Relaxed structures: amorphous Si58Sr35Ba7 oxide

A learned potential made each cell by melting and quenching, and DFT then relaxed it at 0 K.

A cell of the glass, with its volume free (Ba3O60Si22Sr13), relaxed in r2SCAN+rVV10:
98
Lattice="11.5058 0 0 0 11.5058 0 0 0 11.5058" pbc="T T T"
O 7.486 5.995 0.152
O 7.013 2.03 0.269
O 0.454 3.476 0.283
Si 2.586 8.839 0.57
O 2.966 2.433 0.698
Ba 0.021 6.04 0.989
O 1.429 9.971 1.003
Sr 5.563 11.377 0.975
Si 1.767 3.431 1.209
O 2.381 4.947 1.276
Sr 8.53 8.689 1.349
O 7.963 11.224 1.362
O 10.523 10.983 1.496
O 10.967 8.438 1.595
Si 7.284 5.943 1.812
O 3.314 8.279 1.864
Si 0.123 9.864 2.048
O 8.921 5.807 2.186
O 6.356 4.744 2.257
O 6.704 7.36 2.299
Si 9.149 11.315 2.488
Sr 7.548 2.686 2.631
O 1.468 2.751 2.679
Ba 4.13 6.011 2.908
O 3.387 0.824 3.227
O 9.327 1.196 3.25
O 5.165 10.44 3.225
O 8.91 9.977 3.387
O 0.564 10.091 3.542
Si 2.457 2.049 3.741
O 11.133 5.778 3.688
Si 9.449 5.693 3.779
O 5.972 1.441 3.904
Si 4.821 0.312 4.03
Sr 2.815 9.492 4.216
O 3.507 3.226 4.266
O 8.979 4.286 4.372
Sr 6.68 8.781 4.36
O 8.92 7.002 4.547
O 1.883 5.086 4.934
O 1.21 7.64 4.927
O 1.505 1.632 5.009
Si 0.615 6.147 4.999
Sr 10.402 9.095 5.043
O 4.37 7.655 5.22
O 4.419 0.021 5.548
Sr 9.801 2.204 5.453
Si 3.079 4.171 5.524
O 4.372 5.094 5.854
O 8.106 9.237 6.184
O 8.404 0.461 6.365
O 11.321 6.028 6.383
Sr 6.098 1.579 6.479
Si 4.404 6.652 6.479
Si 1.466 2.078 6.591
O 2.697 3.181 6.747
O 0.333 10.077 6.836
Ba 8.842 5.904 6.889
O 0.075 2.702 7.028
Si 8.032 10.579 7.038
O 8.162 3.337 7.127
O 5.957 6.785 7.131
Sr 1.13 7.829 7.495
O 1.722 0.787 7.556
O 6.494 10.896 7.628
O 3.344 6.708 7.698
Si 0.757 11.039 8.026
O 8.829 10.199 8.431
Si 6.212 7.5 8.566
Si 8.138 3.176 8.71
O 7.806 7.7 8.748
O 10.434 7.982 8.673
O 5.37 8.823 8.786
O 4.255 11.118 8.867
O 1.841 10.05 8.956
Si 5.715 10.417 8.97
O 6.726 2.362 9.1
Si 9.068 8.716 9.095
O 11.228 11.494 9.178
O 7.85 4.734 9.343
Sr 0.189 2.408 9.535
O 9.323 2.504 9.514
O 2.675 3.328 9.724
O 5.761 6.428 9.73
Si 3.011 10.801 9.823
Sr 3.294 5.646 10.094
O 2.372 0.708 10.336
O 6.477 10.731 10.321
Si 6.77 5.316 10.396
Sr 8.686 0.276 10.538
O 4.725 1.682 10.572
Si 3.161 2.124 10.634
Si 6.086 2.54 10.609
Sr 11.48 9.431 10.603
O 5.681 4.148 10.747
O 9.125 9.102 10.652
O 1.905 7.722 11.084
O 3.505 9.876 11.091

A cell of the glass, with its volume free (Ba2O62Si23Sr14), relaxed in r2SCAN+rVV10:
101
Lattice="11.6875 0 0 0 11.6875 0 0 0 11.6875" pbc="T T T"
O 3.434 6.103 0.031
Si 0.706 9.35 0.085
O 5.519 11.246 0.493
Si 10.006 1.028 0.732
O 11.095 2.276 0.809
O 7.218 4.021 0.863
O 9.953 7.332 0.993
Sr 7.449 6.646 1.09
Sr 0.666 6.217 1.174
O 4.426 1.933 1.314
O 8.65 1.705 1.489
Si 3.943 6.103 1.611
O 0.992 8.785 1.577
Si 4.921 0.367 1.704
O 5.111 7.228 1.697
Si 8.176 3.203 1.834
O 10.598 11.666 1.821
Sr 1.452 0.646 1.855
O 4.405 4.544 1.918
O 9.484 4.102 2.167
Si 3.888 3.095 2.402
O 2.695 6.496 2.548
O 3.713 11.296 2.464
Sr 10.456 9.329 2.559
O 2.346 2.894 2.701
O 6.063 0.674 2.898
Sr 3.148 8.853 2.949
O 7.407 3.011 3.27
O 11.342 5.574 3.374
Si 9.879 4.994 3.46
O 8.587 6.032 3.595
Si 6.212 2.052 3.757
O 4.754 2.737 3.779
Sr 9.763 1.178 3.946
O 9.444 10.61 4.312
O 0.451 0.994 4.362
Sr 0.951 3.606 4.45
O 1.991 10.408 4.555
O 9.82 3.974 4.776
O 9.163 8.162 4.913
O 4.632 9.045 4.893
Sr 4.32 11.539 4.929
Si 8.265 6.816 4.994
O 6.7 7.225 5.077
O 6.563 1.525 5.231
Si 1.13 11.563 5.303
Si 8.797 9.706 5.424
O 7.164 9.777 5.429
Si 6.002 8.625 5.588
O 9.058 1.237 6.206
O 8.74 5.899 6.234
O 2.241 0.648 6.267
Si 9.263 4.322 6.334
O 0.136 10.669 6.265
Si 7.644 1.876 6.418
O 2.167 3.371 6.384
O 7.852 3.501 6.565
Ba 2.144 8.472 6.782
O 9.406 9.786 6.939
O 4.381 1.815 6.958
Si 2.729 2.05 7.074
O 5.741 8.462 7.196
O 5.23 11.074 7.219
O 10.386 4.052 7.396
Si 10.775 10.482 7.522
O 6.898 1.333 7.763
Si 5.322 0.892 7.935
Si 5.145 9.702 8.156
O 0.689 6.891 8.279
O 10.597 0.092 8.366
O 11.637 9.372 8.439
O 3.594 9.455 8.498
O 2.316 1.974 8.604
Sr 1.005 4.416 8.627
Sr 9.458 2.166 8.9
Sr 7.344 7.483 9.164
Si 0.032 7.933 9.273
O 3.295 4.889 9.363
O 6.134 9.757 9.408
O 4.99 0.82 9.468
Sr 0.918 0.366 9.655
O 11.505 2.58 9.871
O 5.094 6.995 9.886
O 10.231 7.617 9.899
O 7.417 2.773 10.239
Si 4.284 5.681 10.323
Sr 7.157 0.08 10.548
Sr 3.775 2.616 10.478
O 7.762 5.549 10.546
O 1 8.176 10.616
O 5.382 4.496 10.813
Si 7.005 4.17 10.861
O 9.545 0.576 10.983
Ba 4.17 9.117 11.1
O 8.157 8.587 11.242
Si 0.442 2.886 11.33
O 0.762 4.439 11.403
Si 9.714 8.25 11.361
O 1.727 1.891 11.506
O 1.62 10.622 11.502
O 10.749 9.543 11.609

A cell of the glass, with its volume free (Ba3O60Si22Sr13), relaxed in r2SCAN+rVV10:
98
Lattice="11.5384 0 0 0 11.5384 0 0 0 11.5384" pbc="T T T"
O 3.317 4.424 0.254
O 8.706 9.484 0.319
O 0.706 11.371 0.294
O 2.436 1.926 0.425
O 6.429 10.2 0.653
Si 4.86 9.785 0.913
Sr 0.092 6.138 0.97
Si 2.482 3.407 1.126
O 9.322 7.059 1.241
O 4.595 8.257 1.246
O 0.914 3.873 1.406
O 0.879 8.366 1.627
Si 7.826 10.2 1.68
O 8.916 11.41 1.691
O 5.941 1.533 1.809
O 10.517 2.083 1.932
O 4.409 10.753 2.189
Si 11.349 3.301 2.494
O 3.066 3.132 2.643
O 7.886 8.781 2.642
Si 5.554 0.297 2.714
O 10.439 4.619 2.821
Si 9 7.615 2.758
Sr 11.339 11.254 2.755
O 6.88 10.921 3.023
Sr 8.248 1.717 3.195
Si 0.461 8.198 3.211
Sr 3.288 8.329 3.335
O 10.359 8.262 3.328
O 8.505 6.343 3.594
O 1.133 6.811 3.691
O 0.738 2.923 3.82
Si 2.329 2.498 3.934
O 2.495 0.881 4.019
O 1.037 9.464 4.018
Si 9.313 4.95 4.056
O 5.114 0.75 4.238
O 8.253 3.806 4.263
O 9.845 0.513 4.446
Si 3.726 0.217 4.931
O 4.604 7.087 4.884
O 3.704 10.18 5.05
Ba 6.255 9.161 5.091
O 2.879 3.164 5.305
O 10.146 5.332 5.365
Sr 0.996 5.199 5.531
Si 10.255 0.353 5.985
O 0.309 0.56 6.262
O 8.294 8.204 6.311
O 3.671 0.939 6.403
Si 4.303 6.558 6.365
O 10.015 10.268 6.375
Ba 1.451 9.889 6.612
O 3.028 5.679 6.741
Si 3.449 2.54 6.753
Sr 8.355 5.906 6.823
O 5.684 5.71 6.906
O 9.417 1.292 7.012
O 4.989 3.094 7.05
Si 8.749 9.537 7.071
O 4.213 7.945 7.265
O 7.442 10.478 7.298
Sr 7.109 1.323 7.576
O 0.172 4.671 7.816
Sr 0.036 2.26 7.946
O 2.456 2.83 7.929
Si 5.56 4.403 7.893
O 7.144 3.958 8.179
O 10.175 6.714 8.42
O 9.265 9.166 8.623
O 0.39 8.818 8.708
O 3.416 9.854 8.74
Si 3.99 8.271 8.855
Si 10.807 5.273 8.992
Si 10.522 8.195 9.043
O 9.467 4.325 9.205
Sr 2.39 5.024 9.19
O 4.818 4.668 9.262
O 5.238 0.287 9.42
O 5.407 8.262 9.578
Si 8.006 3.704 9.651
O 2.934 7.396 9.683
Si 3.865 11.076 9.737
O 8.078 2.083 9.8
Sr 7.073 9.786 9.759
O 2.489 0.403 9.874
O 0.308 1.89 10.277
O 0.145 5.477 10.3
O 7.795 7.389 10.559
O 10.453 8.017 10.685
O 7.206 4.352 10.858
Sr 1.494 9.13 10.921
Si 1.437 1.017 11.002
Ba 5.3 2.493 11.095
Sr 5.598 6.362 11.063
O 3.945 10.319 11.212
Sr 9.835 1.033 11.315
Si 8.974 7.946 11.431

A cell of the glass, with its volume free (Ba3O61Si22Sr14), relaxed in r2SCAN+rVV10:
100
Lattice="11.472 0 0 0 11.472 0 0 0 11.472" pbc="T T T"
O 11.283 7.716 0.002
Ba 7.659 6.525 0.345
Si 1.166 6.824 0.264
O 5.794 8.538 0.317
O 1.264 2.976 0.578
O 3.48 4.382 0.593
O 0.428 0.547 0.751
O 0.783 5.377 0.946
Si 10.16 8.42 0.965
Si 3.571 0.091 1.312
Si 2.029 4.301 1.252
O 2.021 7.679 1.301
O 6.938 2.843 1.451
Si 1.129 1.686 1.604
O 9.308 4.187 1.652
O 2.957 10.165 1.704
O 5.121 0.303 1.802
O 10.734 9.657 1.824
Sr 9.768 0.572 1.929
O 9.448 7.367 1.909
O 2.742 1.356 1.958
Sr 4.291 8.057 2.222
Si 7.953 3.771 2.348
O 7.416 10.725 2.414
O 6.961 4.999 2.739
O 0.272 2.002 2.932
Ba 4.542 3.481 2.914
O 2.06 4.156 2.855
O 6.731 7.586 3.011
Si 6.066 11.279 3.066
Sr 11.132 4.509 3.384
Sr 1.177 9.31 3.419
O 8.294 2.919 3.716
O 4.735 5.964 3.706
Si 6.318 6.216 3.699
Sr 8.735 8.995 3.675
O 6.36 1.139 3.942
O 5.162 10.275 3.967
O 9.754 11.303 4.267
O 3.331 8.518 4.604
O 2.562 11.011 4.601
Si 7.294 2.16 4.767
Si 3.795 10.029 4.918
Sr 1.893 1.764 5.128
O 9.608 6.442 5.085
O 0.664 5.836 5.194
O 6.957 5.939 5.197
O 6.231 3.18 5.407
O 11.437 8.432 5.384
Si 9.745 0.723 5.56
O 3.657 3.799 5.645
Sr 3.023 6.222 5.67
O 8.291 1.484 5.835
O 10.898 1.907 5.805
Si 8.185 6.769 5.85
Si 11.094 6.907 5.766
O 7.914 8.332 5.826
O 4.346 1.42 6.114
Si 4.851 2.996 6.343
O 4.294 10.279 6.49
O 10.07 0.026 7.033
Si 4.819 0.239 7.137
O 6.38 0.145 7.347
O 1.207 0.796 7.386
Si 11.178 1.292 7.428
O 8.303 6.204 7.392
O 10.842 6.798 7.411
Sr 0.995 9.527 7.585
Sr 6.936 9.321 7.723
O 5.333 3.199 7.847
O 2.511 7.35 7.848
Si 9.539 6.747 8.401
O 10.482 2.202 8.528
O 4.06 0.572 8.567
Sr 8.072 1.346 8.561
Sr 6.31 5.25 8.629
O 9.117 8.298 8.705
O 3.857 5.331 9.033
Si 2.952 6.66 9.233
O 6.263 7.582 9.355
O 2.442 10.097 9.391
O 8.255 10.584 9.432
O 10.971 9.981 9.545
O 9.511 5.871 9.707
Si 9.461 9.552 9.722
O 5.096 9.953 9.739
Si 3.738 10.912 9.691
Sr 3.994 2.968 9.963
O 1.646 6.408 10.239
O 3.762 7.7 10.261
Si 5.217 8.357 10.3
O 7.327 4.009 10.532
O 6.058 1.675 10.639
Ba 10.445 3.696 10.648
O 3.593 0.271 11.132
O 8.597 1.685 11.26
Si 7.224 2.575 11.288
O 9.098 9.037 11.296
Sr 1.142 9.959 11.334
Sr 6.872 10.858 11.434

A cell of the glass, with its volume free (Ba3O60Si22Sr13), relaxed in r2SCAN+rVV10:
98
Lattice="11.2878 0 0 0 11.2878 0 0 0 11.2878" pbc="T T T"
O 7.172 10.312 0.034
Si 7.457 2.606 0.135
O 10.246 7.443 0.2
Sr 6.055 8.21 0.205
O 1.492 1.041 0.257
O 0.966 5.581 0.379
O 10.465 0.096 0.782
Si 0.359 7.083 0.85
Si 2.891 0.639 1.013
O 1.425 8.243 0.983
Si 2.94 8.864 0.98
O 7.031 3.816 1.069
O 7.87 1.399 1.18
Sr 4.382 5.525 1.432
Si 7.235 11.149 1.403
O 2.817 10.383 1.521
O 3.997 7.962 1.748
Si 0.725 4.971 1.928
O 7.128 7.01 1.933
O 11.158 3.669 2.085
O 3.198 1.587 2.262
O 8.516 10.454 2.268
Si 9.97 11.188 2.295
O 5.969 0.036 2.354
O 0.004 6.416 2.384
Sr 5.417 2.484 2.693
Sr 8.843 3.713 2.731
O 2.178 4.872 2.69
Sr 9.28 7.983 2.671
O 10.861 10.068 3.096
O 9.997 1.25 3.223
O 5.92 5.048 3.362
Si 6.975 6.248 3.368
Sr 1.275 2.068 3.638
O 8.512 5.87 3.848
O 1.018 8.362 4.271
O 1.782 11.036 4.318
Si 2.338 4.916 4.362
O 6.54 7.479 4.43
Si 0.633 9.966 4.372
O 3.584 3.878 4.499
Ba 4.477 10.694 4.581
O 2.811 6.429 4.716
Si 9.676 1.496 4.898
O 8.72 2.79 4.944
O 5.428 2.075 5.089
O 1.005 4.409 5.056
O 8.819 8.784 5.15
O 8.897 0.151 5.403
Si 2.019 7.721 5.373
O 11.097 1.715 5.555
Si 7.302 8.311 5.625
Si 4.484 3.209 5.727
O 11.074 10.004 5.794
O 3.112 8.735 5.89
Ba 10.078 5.731 6.113
O 6.322 9.466 6.059
Si 9.46 10.057 6.087
Sr 4.819 6.902 6.383
O 3.273 2.483 6.601
O 5.327 4.26 6.594
O 1.123 7.15 6.644
O 7.432 7.147 6.786
Sr 7.4 2.956 6.936
O 4.219 0.04 7.339
Sr 0.779 2.891 7.376
O 3.131 5.62 7.619
O 9.03 9.83 7.576
Si 3.461 1.359 7.81
Si 1.714 6.259 7.969
Sr 2.094 9.924 8.055
O 9.749 3.32 8.156
O 1.993 1.053 8.343
O 0.557 5.212 8.295
Si 7.816 6.828 8.402
O 9.446 6.853 8.429
O 4.393 8.285 8.411
Ba 6.43 10.461 8.495
O 8.212 1.22 8.568
O 7.262 5.327 8.645
O 4.346 2.219 8.926
Sr 4.921 4.718 9.03
Si 9.351 2.129 9.193
O 1.981 7.395 9.161
O 7.289 7.984 9.397
Si 3.566 7.707 9.639
O 10.735 1.495 9.821
Sr 9.575 9.11 9.775
Sr 10.082 5.139 9.932
O 0.417 10.325 9.958
O 6.279 2.012 10.48
Si 4.646 2.135 10.543
O 8.764 2.983 10.528
O 4.286 6.532 10.475
O 3.389 8.994 10.679
Si 0.207 0.382 10.777
O 4.062 0.758 11.151
O 4.252 3.494 11.265

A cell of the glass, with its volume free (Ba2O62Si23Sr14), relaxed in r2SCAN+rVV10:
101
Lattice="11.4172 0 0 0 11.4172 0 0 0 11.4172" pbc="T T T"
Si 9.906 9.507 0.006
O 4.3 6.928 0.084
Si 0.044 2.761 0.152
O 1.864 7.562 0.323
O 1.588 2.444 0.595
Si 2.892 6.297 0.588
O 5.283 0.004 0.813
Ba 4.63 3.588 0.921
O 11.218 8.958 0.853
Si 3.91 10.505 0.868
O 9.127 10.568 0.928
O 2.532 11.336 1.05
Sr 7.104 9.113 1.069
O 10.461 3.418 1.221
Sr 9.088 5.761 1.163
Sr 8.667 1.725 1.323
Si 0.622 7.645 1.371
O 11.352 6.234 1.462
O 7.337 4.184 1.747
Si 2.101 1.374 1.783
O 3.086 5.612 2.014
O 4.275 9.444 2.044
O 3.431 1.982 2.39
O 8.867 7.875 2.464
O 0.88 1.23 2.781
O 1.305 8.139 2.755
Sr 11.035 10.715 2.942
Sr 0.317 4.261 3.112
Si 6.9 4.063 3.304
O 9.329 0.784 3.443
O 5.338 3.631 3.444
O 6.146 8.424 3.572
Si 4.603 9.122 3.592
Si 9.504 7.401 3.845
O 9.988 5.883 3.922
O 7.874 2.876 3.963
O 7.033 5.439 4.136
Sr 4.57 5.833 4.256
O 3.677 8.075 4.307
Si 1.019 8.22 4.326
O 10.768 8.406 4.378
O 4.773 10.559 4.363
Si 9.124 1.936 4.512
Sr 3.858 2.107 4.742
O 1.567 9.673 4.756
O 10.286 2.98 4.906
O 1.693 4.186 5.105
O 8.434 7.775 5.088
Si 6.864 8.263 5.083
O 1.445 6.93 5.193
O 7.026 9.872 5.521
O 6.019 0.978 5.626
Si 5.658 10.788 5.743
Sr 8.703 4.905 5.813
O 11.265 11.275 5.81
O 2.287 0.656 5.946
O 8.616 1.221 5.94
Si 1.518 5.499 5.991
Si 1.362 10.744 6.024
O 5.988 7.443 6.118
Sr 9.61 9.761 6.394
Si 7.184 1.712 6.538
Sr 0.435 2.239 6.593
O 7.095 3.275 6.765
O 0.115 5.432 6.847
O 2.948 5.657 6.829
Sr 3.708 8.25 6.826
O 4.849 10.405 7.039
O 3.876 3.045 7.075
O 1.741 9.861 7.338
O 10.708 7.918 7.787
Si 3.489 4.389 7.862
O 6.955 1.011 8.01
Si 10.746 6.333 8.031
O 9.269 5.724 8.189
O 8.163 9.99 8.239
Ba 3.188 0.542 8.413
O 2.014 4.044 8.585
O 0.401 0.885 8.731
Sr 7.802 7.746 8.835
O 4.598 4.906 8.871
Si 7.796 11.357 8.93
Sr 6.245 3.298 9.013
O 3.484 7.908 9.132
O 9.145 0.8 9.281
O 0.423 6.131 9.305
Sr 1.143 8.672 9.384
Si 10.681 0.488 9.753
Si 1.252 4.798 9.805
O 4.693 1.537 10.116
O 10.707 10.296 10.173
O 6.838 11.146 10.234
O 0.12 3.748 10.282
O 6.047 8.292 10.309
Si 4.456 8.146 10.374
Si 5.883 0.867 10.945
O 2.333 5.152 10.949
O 9.002 8.265 10.94
O 3.804 9.622 10.937
O 10.774 1.331 11.168
O 6.809 2.115 11.334
